Relaxed surfaces of Fe7Ni5 (Cmmm)

Miller indices refer to the conventional cell with roughly a = 5.2 Å, b = 15.5 Å, c = 3.4 Å. A slab's termination, or an adsorbate's site, needn't be the most stable one. Unless it was free, the lattice is the bulk crystal's, which may come from another functional.

A (201) slab (42 Fe and 30 Ni atoms, net moment 143.8 μB), relaxed in r2SCAN:
72
Lattice="8.5119 0 0 4.256 7.7298 0 0 0 24.5959" pbc="T T F"
Fe 3.789 1.33 7.031
Fe 8.045 6.4 7.031
Fe 5.924 0 7.094
Fe 8.118 1.318 7.083
Fe 6 2.665 7.1
Fe 10.256 5.065 7.1
Fe 3.862 6.412 7.083
Ni 1.697 0 7.162
Ni 1.744 2.557 7.215
Ni 3.898 3.865 7.214
Ni 8.154 3.865 7.214
Ni 6 5.173 7.215
Fe 3.428 0 9.128
Ni 7.675 0 9.132
Fe 1.257 1.315 9.161
Fe 5.556 1.308 9.177
Ni 7.676 2.532 9.197
Fe 3.403 2.652 9.195
Ni 5.545 3.834 9.201
Ni 9.801 3.896 9.201
Fe 7.659 5.078 9.195
Ni 3.42 5.198 9.197
Fe 5.513 6.415 9.161
Fe 9.812 6.422 9.177
Ni 5.084 0 11.247
Fe 7.195 1.305 11.235
Fe 11.451 6.425 11.235
Fe 0.824 0 11.262
Fe 2.975 1.302 11.269
Ni 5.084 2.541 11.265
Fe 9.344 2.657 11.259
Ni 2.956 3.87 11.266
Ni 7.212 3.859 11.266
Fe 5.088 5.072 11.259
Ni 9.34 5.188 11.265
Fe 7.231 6.427 11.269
Ni 2.515 0 13.349
Fe 6.775 0 13.334
Fe 4.624 1.302 13.327
Ni 2.515 2.541 13.331
Fe 6.766 2.657 13.337
Ni 4.643 3.87 13.33
Ni 8.899 3.859 13.33
Fe 11.022 5.072 13.337
Ni 6.77 5.188 13.331
Fe 8.88 6.427 13.327
Fe 8.916 1.305 13.361
Fe 4.66 6.425 13.361
Fe 2.043 1.308 15.419
Fe 6.342 1.315 15.435
Ni 8.435 2.532 15.398
Fe 4.196 2.652 15.401
Ni 10.566 3.834 15.395
Ni 6.31 3.896 15.395
Fe 8.452 5.078 15.401
Ni 4.179 5.198 15.398
Fe 6.299 6.422 15.419
Fe 10.598 6.415 15.435
Fe 4.171 0 15.468
Ni 8.436 0 15.464
Ni 5.902 0 17.434
Ni 5.855 2.557 17.381
Ni 3.701 3.865 17.382
Ni 7.957 3.865 17.382
Ni 10.111 5.173 17.381
Fe 1.675 0 17.502
Fe 7.993 1.318 17.513
Fe 1.599 2.665 17.496
Fe 5.855 5.065 17.496
Fe 3.737 6.412 17.513
Fe 3.81 1.33 17.565
Fe 8.066 6.4 17.565
